Relaxed structures from a DFT study of Si on Al's site in a stack of amorphous Al2O3 between Mo(110) electrodes

They can include metastable forms and reference structures, such as a clean host or a free molecule. Learned potentials proposed many of the starting structures, and made any amorphous part.

A periodic cell (Al65Mo80O99Si), relaxed in r2SCAN:
245
Lattice="10.3305 0 0 -0.961 10.8722 0 0.2817 -0.5914 27.2371" pbc="T T T"
Mo 1.259 0.741 0.033
Mo 8.739 4.203 0.028
Mo 3.199 8.214 0.016
Mo 8.323 9.552 0.005
Mo 8.94 1.429 0.067
Mo 3.643 2.819 0.074
Mo 6.103 4.967 0.101
Mo 0.826 6.154 0.055
Mo 8.554 6.862 0.072
Mo 5.466 10.562 0.054
Mo 7.029 8.65 2.142
Mo 7.777 0.503 2.2
Mo 5.105 1.186 2.193
Mo 2.489 1.828 2.166
Mo -0.132 2.513 2.203
Mo 7.525 3.178 2.213
Mo 4.889 3.895 2.18
Mo 2.265 4.539 2.186
Mo -0.347 5.178 2.196
Mo 7.305 5.944 2.216
Mo 4.633 6.604 2.209
Mo 2.001 7.236 2.184
Mo -0.629 7.93 2.208
Mo 4.38 9.337 2.163
Mo 1.77 9.976 2.157
Mo -0.857 10.655 2.209
Mo 3.927 0.145 4.408
Mo 1.302 0.784 4.438
Mo 8.973 1.481 4.44
Mo 6.331 2.181 4.419
Mo 3.684 2.848 4.429
Mo 1.06 3.493 4.4
Mo 8.741 4.204 4.427
Mo 6.09 4.889 4.435
Mo 3.454 5.553 4.417
Mo 0.818 6.233 4.403
Mo 8.49 6.932 4.385
Mo 5.837 7.626 4.42
Mo 3.206 8.297 4.423
Mo 0.584 8.954 4.427
Mo 8.248 9.648 4.437
Mo 5.607 10.332 4.41
Mo 2.267 4.569 6.644
Mo -0.354 5.191 6.578
Mo 7.276 5.889 6.619
Mo 4.665 6.624 6.637
Mo -0.608 7.939 6.631
Mo 7.036 8.655 6.635
Mo -0.864 10.666 6.647
Mo 7.787 0.487 6.674
Mo 5.15 1.135 6.651
Mo 2.5 1.838 6.689
Mo -0.124 2.509 6.657
Mo 7.574 3.203 6.664
Mo 4.911 3.859 6.699
Mo 2.01 7.255 6.655
Mo 4.395 9.314 6.652
Mo 1.772 9.964 6.678
Mo 8.536 6.864 8.633
Mo 3.385 5.471 8.741
Mo 3.901 0.109 8.837
Mo 9.154 1.466 8.805
Mo 3.737 2.805 8.841
Mo 5.802 7.58 8.757
Mo 0.536 8.993 8.797
Mo 1.361 0.733 8.914
Mo 6.27 2.108 8.94
Mo 1.003 3.651 8.9
Mo 8.817 4.25 8.852
Mo 6.004 4.945 8.888
Mo 0.729 6.278 8.921
Mo 3.196 8.168 8.859
Mo 5.643 10.394 8.917
Mo 8.259 9.619 8.961
O 7.22 3.709 9.973
O 9.829 3.057 10.285
O 2.741 4.064 10.448
O 1.367 7.698 10.412
O 4.4 7.764 10.744
Al 7.829 0.507 11.03
Al 8.328 7.735 11.024
O 3.969 -0.149 11.084
O 1.142 1.017 11.068
Al 4.417 9.534 11.134
Al 9.46 10.422 11.138
Al 4.967 1.442 11.152
O 5.566 4.969 11.223
Al 5.377 6.613 11.628
Al 6.968 3.975 11.73
O 7.98 2.178 11.893
Si 2.624 3.463 11.945
Al 2.493 0.343 12.005
O 3.373 2.039 11.951
Al 9.598 3.153 12.146
O 8.593 4.686 12.147
O 6.988 7.247 12.068
Al 0.828 8.015 12.079
O 0.483 9.717 12.179
O 9.062 -0.127 12.308
O 9.553 7.305 12.374
O 1.075 3.587 12.529
O 5.816 1.098 12.769
O 4.052 9.41 12.925
O 3.289 4.181 13.303
Al 9.006 5.884 13.35
O 4.919 6.902 13.348
O 6.337 3.531 13.387
O 1.876 7.599 13.51
Al 7.406 2.077 13.611
Al 4.794 0.122 13.801
O 2.992 0.241 13.753
Al 6.626 7.382 13.822
Al 3.624 7.992 13.825
O 9.101 2.848 13.966
Al 7.913 10.351 14.002
Al 1.608 4.339 14.227
O 0.184 5.563 14.229
Al 4.825 3.748 14.273
O 6.987 8.951 14.282
O 7.671 6.12 14.512
O 7.741 0.706 14.703
O 10.439 -0.3 14.906
Al 1.2 6.811 15.032
Al 1.894 -0.123 15.091
O 4.547 2.302 15.197
O 1.061 3.103 15.278
O 5.206 5.128 15.321
O 2.441 5.581 15.318
O 4.362 10.465 15.352
O 3.803 7.87 15.586
Al 9.589 3.248 15.671
O 1.67 9.337 15.876
Al 3.961 6.145 16.037
Al 6.913 -0.083 16.127
Al 6.857 5.369 16.123
O 7.92 3.831 16.191
O 2.07 1.131 16.305
Al 9.878 -0.041 16.604
Al 3.742 1.639 16.587
O 0.474 7.063 16.637
Al 3.51 9.462 16.637
O 7.449 9.921 16.699
O 9.761 1.734 16.874
O 6.691 6.941 16.938
Al 1.378 2.699 17.109
O 0.227 4.147 17.215
O 6.758 1.266 17.285
Al 0.847 8.644 17.384
O 5.19 9.547 17.534
O 4.231 0.275 17.565
Al 7.005 2.986 17.577
Al 6.709 8.534 17.608
O -0.288 9.984 17.585
O 3.132 2.897 17.724
O 6.048 4.437 17.665
O 3.989 6.15 17.741
Al 0.336 5.729 17.906
O 2.61 8.65 18.087
Al 5.707 0.347 18.644
Al 9.513 1.916 18.668
O 8.263 3.125 18.874
Al 5.272 5.481 18.884
O 9.342 5.931 19.004
O 1.669 6.18 19.018
Al 3.228 7.158 18.991
O 0.838 2.329 19.073
O 9.376 0.262 19.179
O 0.343 8.403 19.185
O 5.501 2.155 19.28
Al 3.919 2.925 19.313
O 7.315 8.576 19.292
Al -0.565 9.921 19.437
Al 2.217 9.663 19.625
Al 8.33 4.724 19.671
O 4.941 7.136 19.733
O 3.914 4.597 19.862
O 3.768 10.3 19.945
O 1.873 -0.082 20.02
O 6.931 0.324 20.052
O 6.649 5.132 20.08
Al 0.852 7.078 20.356
Al 7.386 10.148 20.358
Al 1.535 1.588 20.523
Al 6.416 7.654 20.617
O 2.37 8.175 20.59
O 3.195 2.103 20.729
Al 6.465 1.902 20.899
O 9.025 9.837 21.146
O 9.158 4.615 21.298
Al 4.73 10.102 21.412
O 8.063 2.128 21.49
Al 3.201 5.026 21.451
O 6.273 9.2 21.458
O -0.361 7.475 21.616
O 5.561 3.295 21.654
O 1.914 6.163 21.693
Al 6.138 4.975 21.909
O 7.254 6.614 21.878
O 0.535 2.037 21.96
Al 9.338 3.026 22.106
Al 8.954 6.172 22.117
O 5.388 0.859 22.177
O 4.582 5.866 22.151
Al 4.146 2.419 22.291
Al 2.652 7.733 22.385
O 3.91 8.972 22.508
O 2.894 3.74 22.608
Al -0.465 9.084 22.586
O 1.365 -0.268 23.43
O 1.222 8.323 23.486
O 8.39 8.894 23.648
Al 0.659 1.332 23.664
O 9.255 3.52 23.792
O 6.157 4.734 23.76
O 8.896 6.164 23.865
Al 4.785 5.993 23.963
O 5.863 7.424 24.011
O 5.752 10.245 23.994
Al 5.485 0.722 24.096
O 9.274 0.968 24.056
O 4.36 2.175 24.055
O 3.327 7.158 24.089
Al 7.604 7.35 24.189
Al 4.616 8.79 24.212
Al 2.354 3.954 24.313
Al 7.48 10.299 24.256
O 1.151 5.323 24.457
O 6.714 1.982 24.711
O 1.455 2.494 24.723
Al 1.503 9.829 24.719
O 3.31 10.251 24.703
Al 5.471 3.434 24.863
O 3.9 4.68 24.912
Al 9.724 4.905 24.9
Al 1.667 7.04 24.894
Al 8.456 2.381 24.97
O 7.759 7.449 25.969
O 4.944 8.468 26.032
O 7.517 10.161 26.01
Mo 4.156 -0.354 27.099
Mo 1.279 2.815 27.065
Mo 3.759 4.999 27.126
Mo 0.874 8.398 27.15
Mo 6.567 1.712 27.173
Mo 6.097 7.046 27.219

A periodic cell (Al65Mo80O99Si), relaxed in r2SCAN:
245
Lattice="10.3305 0 0 -0.961 10.8722 0 0.2817 -0.5914 27.2371" pbc="T T T"
Mo 1.252 0.742 0.034
Mo 8.733 4.203 0.03
Mo 3.191 8.214 0.017
Mo 8.315 9.552 0.005
Mo 8.933 1.428 0.068
Mo 3.635 2.82 0.076
Mo 6.095 4.969 0.102
Mo 0.819 6.155 0.057
Mo 8.546 6.863 0.073
Mo 5.459 10.562 0.055
Mo 7.021 8.651 2.143
Mo 7.77 0.503 2.202
Mo 5.098 1.186 2.195
Mo 2.481 1.828 2.168
Mo -0.139 2.513 2.204
Mo 7.517 3.179 2.214
Mo 4.881 3.896 2.181
Mo 2.258 4.539 2.188
Mo -0.354 5.178 2.197
Mo 7.297 5.945 2.217
Mo 4.626 6.604 2.21
Mo 1.993 7.237 2.186
Mo -0.636 7.93 2.208
Mo 4.373 9.338 2.163
Mo 1.762 9.976 2.158
Mo -0.865 10.655 2.21
Mo 3.92 0.146 4.409
Mo 1.294 0.785 4.439
Mo 8.966 1.482 4.441
Mo 6.323 2.182 4.42
Mo 3.677 2.849 4.43
Mo 1.053 3.494 4.402
Mo 8.734 4.205 4.429
Mo 6.082 4.891 4.436
Mo 3.447 5.554 4.419
Mo 0.811 6.234 4.404
Mo 8.483 6.933 4.386
Mo 5.83 7.627 4.42
Mo 3.199 8.298 4.424
Mo 0.577 8.955 4.428
Mo 8.24 9.649 4.438
Mo 5.6 10.333 4.411
Mo 2.259 4.57 6.645
Mo -0.361 5.192 6.579
Mo 7.269 5.89 6.62
Mo 4.658 6.625 6.638
Mo -0.616 7.94 6.633
Mo 7.028 8.657 6.636
Mo -0.872 10.667 6.649
Mo 7.78 0.489 6.675
Mo 5.142 1.137 6.652
Mo 2.493 1.839 6.691
Mo -0.132 2.511 6.658
Mo 7.567 3.205 6.666
Mo 4.904 3.86 6.7
Mo 2.003 7.257 6.656
Mo 4.387 9.315 6.653
Mo 1.764 9.966 6.679
Mo 8.529 6.866 8.633
Mo 3.379 5.472 8.742
Mo 3.895 0.111 8.838
Mo 9.147 1.468 8.808
Mo 3.73 2.807 8.842
Mo 5.795 7.582 8.758
Mo 0.529 8.995 8.799
Mo 1.354 0.735 8.914
Mo 6.263 2.11 8.941
Mo 0.996 3.653 8.902
Mo 8.809 4.251 8.853
Mo 5.997 4.946 8.889
Mo 0.721 6.28 8.923
Mo 3.188 8.171 8.859
Mo 5.637 10.397 8.919
Mo 8.252 9.62 8.963
O 7.213 3.711 9.975
O 9.822 3.06 10.288
O 1.359 7.699 10.413
O 2.733 4.066 10.45
O 4.393 7.767 10.743
Al 7.821 0.51 11.034
Al 8.32 7.737 11.025
O 3.962 -0.145 11.085
O 1.135 1.02 11.068
Al 4.41 9.536 11.132
Al 9.453 10.425 11.139
Al 4.959 1.445 11.154
O 5.557 4.97 11.224
Al 5.369 6.614 11.626
Al 6.96 3.978 11.732
O 7.974 2.181 11.897
Si 2.615 3.466 11.948
Al 2.487 0.346 12.007
O 3.367 2.043 11.954
Al 9.59 3.157 12.149
O 8.585 4.69 12.15
O 6.98 7.247 12.068
Al 0.819 8.018 12.079
O 0.476 9.72 12.181
O 9.056 -0.125 12.309
O 9.544 7.308 12.375
O 1.067 3.59 12.533
O 5.811 1.099 12.77
O 4.044 9.411 12.924
O 3.28 4.186 13.307
O 4.91 6.903 13.346
O 6.328 3.534 13.388
Al 8.997 5.888 13.352
O 1.867 7.6 13.51
Al 7.398 2.08 13.615
Al 4.789 0.122 13.799
O 2.986 0.243 13.755
Al 6.617 7.383 13.82
Al 3.616 7.993 13.822
O 9.091 2.854 13.971
Al 7.906 10.352 14.004
Al 1.598 4.344 14.23
O 0.175 5.568 14.232
Al 4.817 3.754 14.275
O 6.978 8.952 14.284
O 7.661 6.123 14.515
O 7.736 0.708 14.705
O 10.431 -0.298 14.908
Al 1.191 6.818 15.034
Al 1.887 -0.121 15.091
O 4.541 2.309 15.2
O 1.051 3.109 15.282
O 5.198 5.135 15.322
O 2.43 5.586 15.324
O 4.358 10.467 15.35
O 3.796 7.874 15.583
Al 9.578 3.253 15.676
O 1.662 9.337 15.874
Al 3.951 6.15 16.037
Al 6.908 -0.083 16.128
Al 6.848 5.368 16.126
O 7.91 3.833 16.199
O 2.062 1.133 16.304
Al 9.871 -0.036 16.607
Al 3.734 1.644 16.585
O 0.464 7.067 16.641
Al 3.504 9.466 16.636
O 7.445 9.92 16.7
O 9.756 1.739 16.879
O 6.699 6.934 16.959
Al 1.367 2.7 17.111
O 0.215 4.152 17.219
O 6.76 1.264 17.287
Al 0.841 8.649 17.384
O 5.185 9.545 17.534
O 4.228 0.28 17.559
Al 6.992 2.986 17.589
Al 6.706 8.534 17.613
O -0.293 9.992 17.587
O 3.123 2.9 17.724
O 6.032 4.434 17.666
O 3.992 6.166 17.741
Al 0.347 5.731 17.907
O 2.603 8.658 18.086
Al 5.701 0.346 18.642
Al 9.505 1.921 18.674
O 8.259 3.137 18.88
Al 5.271 5.495 18.881
O 1.68 6.186 19.01
Al 3.228 7.171 18.993
O 0.83 2.335 19.078
O 9.388 5.937 19.054
O 9.369 0.265 19.181
O 0.339 8.41 19.185
O 5.505 2.16 19.273
Al 3.922 2.933 19.307
O 7.315 8.577 19.296
Al -0.571 9.927 19.439
Al 2.204 9.663 19.629
Al 8.337 4.734 19.679
O 4.936 7.146 19.737
O 3.92 4.603 19.859
O 3.757 10.303 19.944
O 1.867 -0.075 20.022
O 6.923 0.319 20.047
O 6.656 5.162 20.075
Al 0.831 7.067 20.343
Al 7.381 10.15 20.362
Al 1.536 1.596 20.524
Al 6.415 7.652 20.622
O 2.359 8.173 20.588
O 3.197 2.11 20.723
Al 6.468 1.897 20.896
O 9.02 9.838 21.148
O 9.138 4.608 21.315
Al 3.199 5.03 21.445
Al 4.722 10.1 21.409
O 8.07 2.105 21.486
O 6.267 9.201 21.46
O 5.573 3.298 21.647
O -0.367 7.474 21.618
O 1.905 6.158 21.687
Al 6.139 4.981 21.91
O 7.252 6.618 21.895
O 0.536 2.039 21.964
Al 9.331 3.016 22.113
O 4.581 5.867 22.149
Al 8.953 6.171 22.127
O 5.387 0.862 22.173
Al 4.151 2.424 22.285
Al 2.64 7.732 22.381
O 3.899 8.972 22.506
O 2.898 3.743 22.604
Al -0.47 9.083 22.587
O 1.36 -0.27 23.432
O 1.214 8.321 23.488
O 8.384 8.893 23.649
Al 0.657 1.331 23.667
O 9.248 3.516 23.797
O 6.151 4.735 23.76
O 8.894 6.163 23.874
O 4.359 2.178 24.049
Al 4.777 5.993 23.962
O 5.854 7.424 24.013
O 5.745 10.245 23.993
Al 5.481 0.722 24.093
O 9.271 0.966 24.057
O 3.319 7.156 24.085
Al 7.596 7.348 24.186
Al 4.608 8.79 24.21
Al 2.352 3.954 24.307
Al 7.474 10.298 24.256
O 1.147 5.32 24.455
O 6.71 1.981 24.712
O 1.454 2.494 24.723
Al 1.498 9.828 24.72
O 3.304 10.253 24.701
Al 5.467 3.435 24.864
O 3.894 4.679 24.913
Al 9.721 4.902 24.904
Al 1.662 7.038 24.893
Al 8.451 2.377 24.975
O 7.751 7.449 25.969
O 4.934 8.47 26.032
O 7.51 10.162 26.01
Mo 4.149 -0.353 27.099
Mo 1.274 2.816 27.067
Mo 3.751 5.001 27.128
Mo 6.56 1.713 27.175
Mo 6.09 7.047 27.218
Mo 0.867 8.398 27.15

A periodic cell (Al65Mo80O99Si), relaxed in r2SCAN:
245
Lattice="10.3305 0 0 -0.961 10.8722 0 0.2817 -0.5914 27.2371" pbc="T T T"
Mo 1.241 0.746 0.033
Mo 8.72 4.207 0.031
Mo 3.184 8.225 0.018
Mo 8.302 9.556 0.013
Mo 8.919 1.433 0.074
Mo 3.624 2.825 0.074
Mo 6.084 4.97 0.105
Mo 0.807 6.164 0.055
Mo 8.535 6.864 0.078
Mo 5.447 10.56 0.054
Mo 7.004 8.653 2.148
Mo 7.748 0.503 2.205
Mo 5.082 1.187 2.193
Mo 2.462 1.829 2.164
Mo -0.16 2.515 2.204
Mo 7.498 3.181 2.216
Mo 4.864 3.896 2.186
Mo 2.238 4.542 2.186
Mo -0.375 5.181 2.202
Mo 7.279 5.947 2.222
Mo 4.609 6.604 2.211
Mo 1.975 7.236 2.187
Mo -0.654 7.93 2.212
Mo 4.357 9.335 2.166
Mo 1.744 9.977 2.158
Mo -0.885 10.656 2.211
Mo 3.896 0.143 4.406
Mo 1.267 0.79 4.433
Mo 8.938 1.484 4.445
Mo 6.299 2.18 4.425
Mo 3.652 2.85 4.426
Mo 1.025 3.5 4.402
Mo 8.707 4.207 4.431
Mo 6.061 4.888 4.442
Mo 3.423 5.554 4.424
Mo 0.786 6.237 4.408
Mo 8.456 6.936 4.392
Mo 5.808 7.621 4.429
Mo 3.178 8.294 4.425
Mo 0.551 8.955 4.432
Mo 8.21 9.645 4.438
Mo 5.577 10.33 4.413
Mo 5.107 1.125 6.647
Mo 2.234 4.567 6.636
Mo -0.396 5.204 6.586
Mo 7.246 5.889 6.637
Mo 4.639 6.62 6.647
Mo 9.68 7.941 6.646
Mo 7.001 8.663 6.648
Mo 7.753 0.49 6.687
Mo 2.464 1.838 6.665
Mo 10.147 2.532 6.659
Mo 7.534 3.2 6.681
Mo 4.876 3.861 6.7
Mo 1.973 7.254 6.66
Mo 4.364 9.313 6.653
Mo 1.742 9.946 6.668
Mo 9.425 10.677 6.652
Mo 8.489 6.87 8.659
Mo 3.829 0.069 8.838
Mo 1.275 0.72 8.76
Mo 3.697 2.799 8.831
Mo 3.366 5.464 8.752
Mo 5.77 7.58 8.771
Mo 0.485 8.991 8.825
Mo 9.096 1.418 8.864
Mo 6.226 2.092 8.934
Mo 0.99 3.652 8.871
Mo 8.794 4.259 8.87
Mo 6.006 4.922 8.928
Mo 0.707 6.276 8.906
Mo 3.146 8.145 8.866
Mo 8.226 9.645 8.973
Mo 5.576 10.406 8.962
O 7.22 3.621 9.995
O 9.834 3.048 10.234
O 2.833 4.138 10.449
O 1.358 7.746 10.407
O 4.37 7.71 10.727
Al 4.765 1.401 11.047
O 3.736 -0.149 11.098
Al 8.302 7.781 11.052
Al 4.204 9.5 11.086
Al 9.249 10.606 11.242
Al 7.428 0.507 11.324
O 5.678 4.942 11.292
Al 5.394 6.596 11.625
Al 7.087 3.909 11.77
O 0.629 1.286 11.886
O 3.259 2.068 11.936
O 8.055 2.124 12.009
Si 2.697 3.58 11.955
Al 2.275 0.477 12.101
Al 9.861 2.897 12.125
O 6.963 7.318 12.091
Al 0.781 8.094 12.06
O 0.348 9.791 12.097
O 8.706 4.577 12.175
O 7.799 10.512 12.337
O 9.541 7.307 12.368
O 5.788 0.941 12.512
O 1.17 3.805 12.524
O 3.978 9.371 12.883
O 3.411 4.219 13.311
Al 9.05 5.836 13.324
O 4.899 6.88 13.342
O 6.427 3.452 13.445
O 1.824 7.657 13.496
Al 4.781 0.1 13.718
O 2.969 0.236 13.757
Al 7.695 2.238 13.791
Al 6.604 7.371 13.842
Al 3.597 7.965 13.808
O 9.333 2.849 14.035
Al 7.842 10.278 14.067
Al 1.67 4.416 14.232
Al 4.899 3.745 14.286
O 0.183 5.587 14.301
O 6.869 8.921 14.447
O 7.686 6.105 14.477
O 7.742 0.734 14.708
O 9.458 10.542 14.903
Al 1.182 6.879 15.041
Al 1.884 -0.141 15.094
O 4.564 2.295 15.167
O 1.214 3.183 15.332
O 5.253 5.139 15.324
O 2.481 5.687 15.271
O 4.349 10.499 15.301
O 3.841 7.903 15.568
Al 9.726 3.333 15.725
O 1.656 9.302 15.86
Al 4.007 6.181 16.017
Al 6.898 -0.08 16.116
O 7.974 3.819 16.145
Al 6.907 5.384 16.11
O 2.081 1.109 16.308
Al 9.907 -0.011 16.611
Al 3.768 1.622 16.552
Al 3.527 9.468 16.609
O 0.47 7.07 16.664
O 7.468 9.982 16.723
O 9.831 1.765 16.882
O 6.752 6.949 16.936
Al 1.441 2.698 17.134
O 0.254 4.16 17.241
O 6.758 1.283 17.269
Al 0.86 8.648 17.396
O 4.251 0.267 17.544
Al 7.06 2.993 17.547
O 5.208 9.551 17.489
O 6.113 4.449 17.65
Al 6.742 8.554 17.582
O -0.275 9.989 17.595
O 3.183 2.879 17.715
O 4.023 6.152 17.724
Al 0.362 5.745 17.924
O 2.63 8.652 18.075
Al 5.717 0.361 18.638
Al 9.562 1.937 18.675
O 8.303 3.139 18.857
Al 5.301 5.474 18.872
O 9.387 5.937 19.048
O 1.703 6.185 19.017
Al 3.259 7.162 18.978
O 0.887 2.348 19.084
O 9.411 0.29 19.195
O 0.374 8.415 19.198
O 5.514 2.15 19.288
Al 3.94 2.918 19.316
O 7.332 8.598 19.277
Al -0.546 9.93 19.447
Al 2.229 9.653 19.627
Al 8.351 4.725 19.681
O 4.971 7.133 19.718
O 3.934 4.596 19.85
O 3.783 10.296 19.934
O 1.895 -0.08 20.031
O 6.947 0.328 20.035
O 6.666 5.115 20.076
Al 0.868 7.071 20.359
Al 7.402 10.165 20.353
Al 1.557 1.588 20.538
Al 6.437 7.67 20.602
O 2.398 8.165 20.587
O 3.215 2.103 20.735
Al 6.478 1.9 20.897
O 9.036 9.837 21.148
O 9.164 4.613 21.312
Al 3.212 5.025 21.44
Al 4.739 10.1 21.407
O 8.08 2.125 21.477
O 6.287 9.21 21.45
O -0.347 7.477 21.62
O 5.577 3.295 21.656
O 1.92 6.156 21.693
Al 6.147 4.979 21.903
O 7.263 6.618 21.86
O 0.546 2.038 21.966
Al 9.345 3.023 22.114
O 4.589 5.868 22.144
Al 8.961 6.178 22.117
O 5.404 0.858 22.173
Al 4.161 2.423 22.293
Al 2.664 7.729 22.384
O 3.919 8.972 22.506
O 2.906 3.743 22.605
Al -0.456 9.084 22.59
O 1.371 -0.267 23.433
O 1.232 8.324 23.487
Al 0.665 1.332 23.67
O 8.396 8.896 23.652
O 9.255 3.519 23.798
O 6.16 4.736 23.757
O 8.893 6.166 23.866
Al 4.789 5.991 23.959
O 5.867 7.423 24.004
O 5.756 10.242 23.993
Al 5.491 0.719 24.093
O 9.279 0.968 24.058
O 4.366 2.172 24.053
O 3.332 7.155 24.086
Al 7.607 7.355 24.195
Al 4.621 8.789 24.21
Al 2.355 3.959 24.307
Al 7.483 10.3 24.258
O 1.15 5.325 24.456
O 6.717 1.979 24.71
O 1.458 2.499 24.725
Al 1.509 9.831 24.72
O 3.314 10.25 24.701
Al 5.476 3.434 24.861
O 3.901 4.678 24.913
Al 9.721 4.908 24.903
Al 1.672 7.041 24.895
Al 8.457 2.379 24.974
O 7.746 7.452 25.974
O 4.938 8.46 26.029
O 7.503 10.166 26.013
Mo 4.136 -0.349 27.101
Mo 1.259 2.823 27.07
Mo 3.738 5.002 27.132
Mo 0.858 8.403 27.149
Mo 6.547 1.717 27.174
Mo 6.079 7.044 27.219
